Relaxed structures: F-43m CdTe(100) on Imm2 SrSi6N8(100)

4 cells of CdTe(100) on 2 of SrSi6N8(100), with [01-1] along [010]; the film is strained by +4.2% and +0.4% in the plane and −3.2% along its normal. The learned potential PET-MAD placed the film on the substrate, for up to three pairs of terminations. DFT then relaxed up to 6 Å on each side of the interface, with the rest of the substrate held and the rest of the film rigid, and the same atoms of each slab alone.

The interface (28 Cd, 80 N, 60 Si, 10 Sr and 28 Te atoms), relaxed in r2SCAN+rVV10:
206
Lattice="0 9.2684 0 -9.6134 0 0 0 0 56" pbc="T T F"
N -9.262 4.637 6.813
N -4.455 4.637 6.813
N -6.465 2.546 7.632
N -1.658 2.546 7.632
Si -5.025 3.321 7.606
Si -0.218 3.321 7.606
Si -5.03 5.946 7.612
Si -0.223 5.946 7.612
N -6.464 6.727 7.632
N -1.658 6.727 7.632
Si -7.24 3.364 8.908
Si -2.433 3.364 8.908
Si -7.24 5.908 8.908
Si -2.434 5.908 8.908
N -8.914 2.849 8.994
N -4.107 2.849 8.994
N -8.914 6.42 8.998
N -4.107 6.42 8.998
Sr -4.868 9.264 9.271
Sr -0.062 9.264 9.271
N -6.558 2.812 10.452
N -1.751 2.812 10.452
N -6.556 6.452 10.454
N -1.75 6.452 10.454
Si -4.85 3.138 10.6
Si -0.044 3.138 10.6
Si -4.848 6.125 10.602
Si -0.042 6.125 10.602
N -6.997 9.266 10.632
N -2.191 9.266 10.632
Si -7.262 1.507 11.348
Si -2.456 1.507 11.348
N -9.308 4.631 11.256
N -4.501 4.631 11.256
Si -7.262 7.758 11.348
Si -2.455 7.758 11.348
N -8.972 1.814 11.504
N -4.166 1.814 11.504
N -8.972 7.451 11.507
N -4.166 7.451 11.507
Si -4.898 1.177 12.942
Si -0.091 1.177 12.942
N -6.56 1.702 12.942
N -1.753 1.702 12.942
Sr -7.21 4.634 12.942
Sr -2.404 4.634 12.942
N -6.56 7.567 12.942
N -1.753 7.567 12.942
Si -4.898 8.091 12.942
Si -0.091 8.091 12.942
N -8.967 1.829 14.373
N -4.16 1.829 14.373
N -8.967 7.439 14.373
N -4.16 7.439 14.373
Si -7.264 1.487 14.542
Si -2.457 1.487 14.542
Si -7.264 7.781 14.542
Si -2.457 7.781 14.542
N -9.346 4.634 14.58
N -4.539 4.634 14.58
N -6.942 0 15.236
N -2.136 0 15.236
Si -4.861 3.147 15.274
Si -0.054 3.147 15.274
Si -4.861 6.121 15.274
Si -0.054 6.121 15.274
N -6.564 2.805 15.442
N -1.757 2.805 15.442
N -6.564 6.463 15.442
N -1.757 6.463 15.442
Sr -4.807 0 16.874
Sr 0 0 16.874
N -8.963 2.933 16.874
N -4.156 2.933 16.874
Si -7.301 3.457 16.874
Si -2.495 3.457 16.874
Si -7.301 5.812 16.874
Si -2.495 5.812 16.874
N -8.963 6.336 16.874
N -4.156 6.336 16.874
N -6.564 2.805 18.305
N -1.757 2.805 18.305
N -6.564 6.463 18.305
N -1.757 6.463 18.305
N -6.942 0 18.511
N -2.136 0 18.511
Si -4.861 3.147 18.474
Si -0.054 3.147 18.474
Si -4.861 6.121 18.474
Si -0.054 6.121 18.474
Si -7.264 1.487 19.205
Si -2.457 1.487 19.205
N -9.346 4.634 19.168
N -4.539 4.634 19.168
Si -7.264 7.781 19.205
Si -2.457 7.781 19.205
N -8.967 1.829 19.374
N -4.16 1.829 19.374
N -8.967 7.439 19.374
N -4.16 7.439 19.374
Si -4.898 1.177 20.805
Si -0.091 1.177 20.805
N -6.56 1.702 20.805
N -1.753 1.702 20.805
Sr -7.21 4.634 20.805
Sr -2.404 4.634 20.805
N -6.56 7.567 20.805
N -1.753 7.567 20.805
Si -4.898 8.091 20.805
Si -0.091 8.091 20.805
N -8.975 1.797 22.25
N -4.166 1.829 22.238
N -8.973 7.439 22.238
N -4.169 7.471 22.25
Si -7.264 1.495 22.408
Si -2.454 1.518 22.409
N -9.335 4.606 22.419
N -4.528 4.662 22.418
Si -7.26 7.75 22.409
Si -2.457 7.773 22.408
N -2.175 0.012 23.131
Si -4.864 3.182 23.115
Si -0.058 6.086 23.115
N -6.982 9.256 23.131
Si -0.037 3.137 23.16
Si -4.844 6.131 23.16
N -6.565 2.812 23.291
N -1.751 2.839 23.29
N -6.558 6.429 23.29
N -1.759 6.456 23.292
Sr -4.777 0.063 24.479
Sr -9.584 9.204 24.479
N -4.129 2.972 24.684
N -8.936 6.296 24.683
N -8.956 2.849 24.756
Si -7.269 3.347 24.827
Si -2.466 3.478 24.762
Si -7.273 5.79 24.762
Si -2.462 5.921 24.827
N -4.15 6.419 24.756
N -6.465 2.537 26.104
N -1.755 2.588 26.097
N -6.561 6.68 26.097
N -1.659 6.731 26.105
Si -4.915 3.17 26.239
Si -0.108 6.098 26.239
Si -0.068 2.985 26.406
Si -4.874 6.283 26.407
N -9.386 4.588 26.902
N -4.579 4.679 26.903
Te -3.145 1.689 27.443
Te -7.951 7.578 27.443
Cd -7.895 1.565 27.707
Cd -3.089 7.702 27.71
Cd -3.732 4.492 28.884
Cd -8.538 4.77 28.884
Te -5.862 0.494 29.545
Te -1.055 8.774 29.545
Te -1.379 4.416 30.271
Te -6.186 4.851 30.271
Cd -1.372 1.763 31.375
Cd -6.179 7.504 31.375
Cd -6.162 2.334 31.596
Cd -1.356 6.933 31.596
Te -8.561 2.316 33.013
Te -3.754 2.316 33.013
Te -8.561 6.95 33.013
Te -3.754 6.95 33.013
Cd -8.561 4.633 34.639
Cd -3.754 4.633 34.639
Cd -8.561 9.267 34.639
Cd -3.754 9.267 34.639
Te -6.157 -0.001 36.173
Te -1.351 -0.001 36.173
Te -6.157 4.633 36.173
Te -1.351 4.633 36.173
Cd -6.158 2.316 37.799
Cd -1.351 2.316 37.799
Cd -6.158 6.95 37.799
Cd -1.351 6.95 37.799
Te -8.561 2.316 39.333
Te -3.754 2.316 39.333
Te -8.561 6.95 39.333
Te -3.754 6.95 39.333
Cd -8.561 4.633 40.958
Cd -3.754 4.633 40.958
Cd -8.561 9.267 40.958
Cd -3.754 9.267 40.958
Te -6.157 -0.001 42.492
Te -1.351 -0.001 42.492
Te -6.157 4.633 42.492
Te -1.351 4.633 42.492
Cd -6.154 2.343 44.104
Cd -1.343 2.288 44.108
Cd -6.149 6.922 44.108
Cd -1.347 6.977 44.104
Te -8.555 2.326 45.662
Te -3.751 2.331 45.656
Te -8.558 6.965 45.656
Te -3.749 6.96 45.662
Cd -4.404 0.018 47.145
Cd -9.211 4.653 47.145
Cd -7.887 0.011 47.151
Cd -3.081 4.645 47.151
Te -1.337 4.591 49.189
Te -6.143 9.226 49.189

The strained slab of F-43m CdTe(100) alone (28 Cd and 28 Te atoms), relaxed in r2SCAN+rVV10:
56
Lattice="0 9.2684 0 -9.6134 0 0 0 0 35.84" pbc="T T F"
Te -3.802 2.318 6.51
Te -8.607 6.952 6.509
Cd -3.753 0.598 8.559
Cd -3.764 4.042 8.556
Cd -8.574 5.232 8.559
Cd -8.556 8.675 8.556
Te -6.163 0.003 9.989
Te -1.355 0.002 9.985
Te -6.172 4.64 9.986
Te -1.366 4.633 9.989
Cd -6.194 2.323 11.623
Cd -1.347 2.316 11.626
Cd -6.154 6.954 11.626
Cd -1.387 6.953 11.623
Te -8.576 2.317 13.149
Te -3.77 2.317 13.149
Te -8.576 6.952 13.149
Te -3.77 6.952 13.149
Cd -8.577 0 14.775
Cd -3.77 0 14.775
Cd -8.577 4.634 14.775
Cd -3.77 4.634 14.775
Te -6.173 0 16.309
Te -1.367 0 16.309
Te -6.173 4.635 16.309
Te -1.367 4.635 16.309
Cd -6.173 2.317 17.934
Cd -1.367 2.317 17.934
Cd -6.173 6.951 17.934
Cd -1.367 6.951 17.934
Te -8.576 2.317 19.468
Te -3.77 2.317 19.468
Te -8.576 6.952 19.468
Te -3.77 6.952 19.468
Cd -8.577 0 21.094
Cd -3.77 0 21.094
Cd -8.577 4.634 21.094
Cd -3.77 4.634 21.094
Te -6.173 0 22.628
Te -1.367 0 22.628
Te -6.173 4.635 22.628
Te -1.367 4.635 22.628
Cd -6.169 2.344 24.239
Cd -1.359 2.289 24.243
Cd -6.165 6.923 24.243
Cd -1.363 6.978 24.239
Te -8.571 2.327 25.797
Te -3.767 2.332 25.792
Te -8.573 6.966 25.792
Te -3.764 6.961 25.797
Cd -7.903 0.012 27.286
Cd -4.42 0.02 27.28
Cd -3.096 4.646 27.286
Cd -9.226 4.654 27.28
Te -1.353 4.593 29.325
Te -6.159 9.227 29.325

The interface (28 Cd, 80 N, 60 Si, 10 Sr and 28 Te atoms), relaxed in r2SCAN+rVV10:
206
Lattice="0 9.2684 0 -9.6134 0 0 0 0 56" pbc="T T F"
N -9.262 4.637 7.596
N -4.455 4.637 7.596
N -6.465 2.546 8.415
N -1.658 2.546 8.415
Si -5.025 3.321 8.388
Si -0.218 3.321 8.388
Si -5.03 5.946 8.394
Si -0.223 5.946 8.394
N -6.464 6.727 8.415
N -1.658 6.727 8.415
Si -7.24 3.364 9.69
Si -2.433 3.364 9.69
Si -7.24 5.908 9.69
Si -2.434 5.908 9.69
N -8.914 2.849 9.777
N -4.107 2.849 9.777
N -8.914 6.42 9.78
N -4.107 6.42 9.78
Sr -4.868 9.264 10.053
Sr -0.062 9.264 10.053
N -6.558 2.812 11.234
N -1.751 2.812 11.234
N -6.556 6.452 11.237
N -1.75 6.452 11.237
Si -4.85 3.138 11.383
Si -0.044 3.138 11.383
Si -4.848 6.125 11.385
Si -0.042 6.125 11.385
N -6.997 9.266 11.414
N -2.191 9.266 11.414
N -9.308 4.631 12.039
N -4.501 4.631 12.039
Si -7.262 1.507 12.13
Si -2.456 1.507 12.13
Si -7.262 7.758 12.13
Si -2.455 7.758 12.13
N -8.972 1.814 12.287
N -4.166 1.814 12.287
N -8.972 7.451 12.289
N -4.166 7.451 12.289
Si -4.898 1.177 13.725
Si -0.091 1.177 13.725
N -6.56 1.702 13.725
N -1.753 1.702 13.725
Sr -7.21 4.634 13.725
Sr -2.404 4.634 13.725
N -6.56 7.567 13.725
N -1.753 7.567 13.725
Si -4.898 8.091 13.725
Si -0.091 8.091 13.725
N -8.967 1.829 15.156
N -4.16 1.829 15.156
N -8.967 7.439 15.156
N -4.16 7.439 15.156
Si -7.264 1.487 15.325
Si -2.457 1.487 15.325
Si -7.264 7.781 15.325
Si -2.457 7.781 15.325
N -9.346 4.634 15.362
N -4.539 4.634 15.362
N -6.942 0 16.019
N -2.136 0 16.019
Si -4.861 3.147 16.056
Si -0.054 3.147 16.056
Si -4.861 6.121 16.056
Si -0.054 6.121 16.056
N -6.564 2.805 16.225
N -1.757 2.805 16.225
N -6.564 6.463 16.225
N -1.757 6.463 16.225
Sr -4.807 0 17.656
Sr 0 0 17.656
N -8.963 2.933 17.656
N -4.156 2.933 17.656
Si -7.301 3.457 17.656
Si -2.495 3.457 17.656
Si -7.301 5.812 17.656
Si -2.495 5.812 17.656
N -8.963 6.336 17.656
N -4.156 6.336 17.656
N -6.564 2.805 19.087
N -1.757 2.805 19.087
N -6.564 6.463 19.087
N -1.757 6.463 19.087
N -6.942 0 19.294
N -2.136 0 19.294
Si -4.861 3.147 19.256
Si -0.054 3.147 19.256
Si -4.861 6.121 19.256
Si -0.054 6.121 19.256
Si -7.264 1.487 19.988
Si -2.457 1.487 19.988
N -9.346 4.634 19.95
N -4.539 4.634 19.95
Si -7.264 7.781 19.988
Si -2.457 7.781 19.988
N -8.967 1.829 20.156
N -4.16 1.829 20.156
N -8.967 7.439 20.156
N -4.16 7.439 20.156
Si -4.898 1.177 21.588
Si -0.091 1.177 21.588
N -6.56 1.702 21.588
N -1.753 1.702 21.588
Sr -7.21 4.634 21.588
Sr -2.404 4.634 21.588
N -6.56 7.567 21.588
N -1.753 7.567 21.588
Si -4.898 8.091 21.588
Si -0.091 8.091 21.588
N -8.967 1.808 23.023
N -4.166 1.822 23.017
N -8.972 7.446 23.017
N -4.161 7.46 23.023
Si -7.255 1.503 23.196
Si -2.452 1.518 23.189
Si -7.258 7.75 23.188
Si -2.449 7.765 23.196
N -9.283 4.623 23.308
N -4.477 4.645 23.308
N -2.171 0.009 23.904
Si -4.853 3.144 23.943
Si -0.046 6.124 23.943
N -6.978 9.259 23.904
N -1.752 2.844 24.046
Si -0.037 3.124 23.958
Si -4.843 6.144 23.957
N -6.558 6.424 24.045
N -6.556 2.81 24.094
N -1.749 6.458 24.094
Sr -4.792 0.009 25.241
Sr -9.597 9.26 25.239
N -4.111 2.818 25.51
N -8.917 6.451 25.509
N -8.919 2.765 25.552
Si -7.285 3.407 25.61
Si -2.459 3.407 25.577
Si -7.266 5.861 25.577
Si -2.478 5.861 25.61
N -4.113 6.503 25.553
N -6.45 2.625 26.898
N -1.744 2.586 26.853
N -1.643 6.642 26.899
N -6.55 6.684 26.852
Si -4.882 3.228 27.003
Si -0.222 3.174 27.011
Si -0.075 6.041 27.003
Si -5.029 6.094 27.011
N -9.257 4.587 27.616
N -4.453 4.681 27.618
Cd -6.822 2.343 29.044
Cd -2.013 6.93 29.044
Te -4.029 2.157 29.396
Te -8.833 7.112 29.395
Te -9.436 2.181 29.575
Te -4.628 7.092 29.573
Cd -4.413 4.566 30.905
Cd -9.22 4.706 30.91
Cd -4.677 0.094 31.187
Cd -9.483 9.177 31.185
Te -6.824 4.619 32.549
Te -2.02 4.654 32.549
Te -7.043 0.007 32.675
Te -2.235 9.264 32.675
Cd -6.892 2.319 34.234
Cd -2.085 2.319 34.234
Cd -6.892 6.953 34.234
Cd -2.085 6.953 34.234
Te -9.295 2.319 35.768
Te -4.488 2.319 35.768
Te -9.295 6.954 35.768
Te -4.488 6.954 35.768
Cd -9.295 0.002 37.394
Cd -4.489 0.002 37.394
Cd -9.295 4.636 37.394
Cd -4.489 4.636 37.394
Te -6.892 0.002 38.928
Te -2.085 0.002 38.928
Te -6.892 4.636 38.928
Te -2.085 4.636 38.928
Cd -6.892 2.319 40.554
Cd -2.085 2.319 40.554
Cd -6.892 6.953 40.554
Cd -2.085 6.953 40.554
Te -9.295 2.319 42.088
Te -4.488 2.319 42.088
Te -9.295 6.954 42.088
Te -4.488 6.954 42.088
Cd -9.295 0.002 43.713
Cd -4.489 0.002 43.713
Cd -9.295 4.636 43.713
Cd -4.489 4.636 43.713
Te -6.907 0.004 45.241
Te -2.07 0.003 45.243
Te -6.877 4.637 45.243
Te -2.1 4.638 45.241
Cd -6.884 2.318 46.883
Cd -2.085 2.321 46.881
Cd -6.892 6.955 46.881
Cd -2.078 6.953 46.883
Cd -9.294 0.009 48.483
Te -4.486 2.014 48.468
Te -9.294 2.639 48.458
Cd -4.487 4.643 48.483
Te -9.293 6.648 48.468
Te -4.487 7.273 48.458

The strained slab of F-43m CdTe(100) alone (28 Cd and 28 Te atoms), relaxed in r2SCAN+rVV10:
56
Lattice="0 9.2684 0 -9.6134 0 0 0 0 33.6" pbc="T T F"
Te -9.562 2.319 7.25
Te -4.261 2.318 7.249
Te -9.067 6.952 7.249
Te -4.755 6.953 7.249
Cd -6.911 2.316 7.272
Cd -2.104 6.949 7.274
Cd -9.314 0.001 8.916
Cd -4.506 0.001 8.917
Cd -9.313 4.635 8.917
Cd -4.508 4.635 8.916
Te -6.91 0.015 10.476
Te -6.91 4.623 10.476
Te -2.104 4.649 10.476
Te -2.103 9.257 10.476
Cd -6.912 2.319 12.097
Cd -2.105 2.319 12.097
Cd -6.912 6.953 12.097
Cd -2.105 6.953 12.097
Te -9.315 2.319 13.631
Te -4.508 2.319 13.631
Te -9.315 6.953 13.631
Te -4.508 6.953 13.631
Cd -9.315 0.002 15.257
Cd -4.508 0.002 15.257
Cd -9.315 4.636 15.257
Cd -4.508 4.636 15.257
Te -6.911 0.002 16.791
Te -2.105 0.002 16.791
Te -6.911 4.636 16.791
Te -2.105 4.636 16.791
Cd -6.912 2.319 18.416
Cd -2.105 2.319 18.416
Cd -6.912 6.953 18.416
Cd -2.105 6.953 18.416
Te -9.315 2.319 19.95
Te -4.508 2.319 19.95
Te -9.315 6.953 19.95
Te -4.508 6.953 19.95
Cd -9.315 0.002 21.576
Cd -4.508 0.002 21.576
Cd -9.315 4.636 21.576
Cd -4.508 4.636 21.576
Te -6.926 0.003 23.104
Te -2.09 0.002 23.106
Te -6.896 4.637 23.106
Te -2.12 4.637 23.104
Cd -6.904 2.318 24.745
Cd -2.105 2.321 24.743
Cd -6.911 6.955 24.743
Cd -2.097 6.952 24.745
Cd -9.313 0.009 26.346
Te -4.506 2.014 26.33
Te -9.313 2.639 26.321
Cd -4.507 4.643 26.346
Te -9.312 6.648 26.33
Te -4.507 7.273 26.321
